Relaxed surfaces of Al11ScGa2Co (P4mm)

Miller indices refer to the conventional cell with roughly a = 4.0 Å, c = 14.8 Å. A slab's termination, or an adsorbate's site, needn't be the most stable one. Unless it was free, the lattice is the bulk crystal's, which may come from another functional.

A (001) slab (11 Al, 1 Co, 2 Ga and 1 Sc atoms), relaxed in PBEsol with the first 6 atoms held:
15
Lattice="4.0453 0 0 0 4.0453 0 0 0 27.5806" pbc="T T F"
Al 2.023 0 11.413
Al 0 2.023 11.413
Sc 0 0 13.526
Ga 2.023 2.023 13.553
Al 2.023 0 15.552
Al 0 2.023 15.552
Al 2.023 0 7.32
Al 0 2.023 7.32
Al 0 0 9.351
Al 2.023 2.023 9.37
Co 0 0 16.8
Al 2.023 0 18.185
Al 0 2.023 18.185
Al 0 0 20.219
Ga 2.023 2.023 20.369

A (114) slab (55 Al, 5 Co, 10 Ga and 5 Sc atoms), relaxed in PBEsol with the first 15 atoms held:
75
Lattice="5.7209 0 0 0 18.6239 0 0 0 24.5847" pbc="T T F"
Al 1.43 2.459 11.964
Al 4.291 2.459 11.964
Al 0 4.895 12.048
Ga 2.86 4.888 12.043
Al 1.43 7.363 12.157
Al 4.291 7.363 12.157
Al 0 9.799 12.242
Al 2.86 9.802 12.244
Co 2.86 0.541 12.284
Al 1.43 12.247 12.335
Al 4.291 12.247 12.335
Sc 0 14.793 12.504
Ga 2.86 14.814 12.521
Al 1.43 17.27 12.621
Al 4.291 17.27 12.621
Al 1.38 5.899 7.261
Al 4.341 5.899 7.261
Ga 2.86 8.321 7.396
Al 0 8.333 7.49
Al 1.459 10.765 7.643
Al 4.262 10.765 7.643
Al 2.86 13.313 7.722
Al 0 13.197 7.764
Al 1.399 15.715 7.816
Al 4.322 15.715 7.816
Ga 2.86 18.419 7.866
Al 1.451 2.257 7.961
Al 4.269 2.257 7.961
Co 2.86 4.281 8.038
Sc 0 18.317 8.015
Al 2.86 6.518 9.613
Al 1.375 4.178 9.765
Al 4.346 4.178 9.765
Ga 0 6.649 9.833
Al 1.464 9.013 9.864
Al 4.257 9.013 9.864
Co 0 2.265 10.009
Al 0 11.509 10.011
Al 2.86 11.535 9.991
Al 1.416 14.001 10.095
Al 4.305 14.001 10.095
Al 1.467 0.418 10.318
Al 4.254 0.418 10.318
Sc 2.86 16.546 10.265
Ga 0 16.578 10.254
Al 1.457 0.705 14.236
Al 4.264 0.705 14.236
Ga 0 3.145 14.258
Al 2.86 3.154 14.291
Al 1.432 5.66 14.413
Al 4.289 5.66 14.413
Al 0 8.132 14.514
Al 2.86 8.103 14.523
Co 0 17.457 14.546
Al 1.448 10.545 14.593
Al 4.273 10.545 14.593
Ga 0 13.091 14.787
Sc 2.86 13.087 14.787
Al 1.408 15.54 14.872
Al 4.313 15.54 14.872
Al 0 1.242 16.588
Ga 2.86 1.456 16.582
Al 1.404 3.885 16.618
Al 4.317 3.885 16.618
Al 1.451 17.504 16.599
Al 4.27 17.504 16.599
Co 2.86 15.588 16.667
Al 0 6.391 16.758
Al 2.86 6.37 16.817
Al 1.414 8.807 16.901
Al 4.307 8.807 16.901
Sc 0 11.371 16.975
Ga 2.86 11.288 17.067
Al 1.393 13.894 17.291
Al 4.328 13.894 17.291

A (113) slab (55 Al, 5 Co, 10 Ga and 5 Sc atoms), relaxed in PBEsol with the first 24 atoms held:
75
Lattice="5.7209 0 0 2.8605 17.0168 0 0 0 26.6795" pbc="T T F"
Al 4.291 10.222 11.36
Al 7.151 10.222 11.36
Al 2.86 7.761 11.579
Ga 5.721 7.753 11.575
Al 1.43 5.335 11.819
Al 4.291 5.335 11.819
Co 5.721 3.477 12.39
Al 1.43 1.644 12.976
Al 4.291 1.644 12.976
Ga 2.86 16.213 13.203
Sc 5.721 16.19 13.189
Al 4.291 13.644 13.359
Al 7.151 13.644 13.359
Al 2.86 11.209 13.593
Al 5.721 11.205 13.591
Al 4.291 8.779 13.83
Al 7.151 8.779 13.83
Ga 2.86 6.311 14.045
Al 5.721 6.319 14.05
Al 1.43 3.893 14.289
Al 4.291 3.893 14.289
Co 2.86 2.035 14.86
Al 1.43 0.201 15.446
Al 4.291 0.201 15.446
Co 5.721 6.543 7.675
Al 1.378 4.538 7.968
Al 4.342 4.538 7.967
Ga 5.721 2.101 8.1
Sc 2.86 2.005 8.281
Al 4.315 16.436 8.436
Al 7.124 16.436 8.437
Al 5.719 8.955 8.539
Al 2.86 14.022 8.631
Al 5.72 13.949 8.701
Al 4.298 11.481 8.862
Al 7.144 11.48 8.863
Ga 2.861 9.121 9.132
Al 1.457 6.766 9.397
Al 4.264 6.765 9.397
Co 2.861 4.894 9.893
Al 1.396 3.086 10.46
Al 4.325 3.086 10.46
Ga 2.86 0.633 10.73
Sc 5.72 0.597 10.743
Al 4.307 15.073 10.907
Al 7.134 15.072 10.907
Al 2.86 12.646 11.103
Al 5.721 12.617 11.128
Sc 2.861 14.767 15.65
Ga 5.721 14.807 15.679
Al 4.274 12.253 15.84
Al 7.168 12.252 15.84
Al 2.86 9.85 16.06
Al 5.722 9.877 16.072
Al 1.424 7.457 16.291
Al 4.298 7.457 16.292
Ga 5.721 4.912 16.479
Al 2.861 5.023 16.484
Al 1.432 2.498 16.725
Al 4.29 2.498 16.724
Co 5.721 0.557 17.41
Al 4.333 15.796 18.025
Al 7.109 15.795 18.024
Sc 5.721 13.365 18.073
Ga 2.86 13.387 18.293
Al 4.295 10.895 18.38
Al 7.147 10.895 18.379
Al 5.722 8.529 18.538
Al 2.861 8.541 18.598
Al 1.417 6.135 18.736
Al 4.305 6.134 18.736
Ga 2.861 3.713 18.902
Al 5.723 3.716 19.042
Al 1.463 1.349 19.173
Al 4.258 1.35 19.172
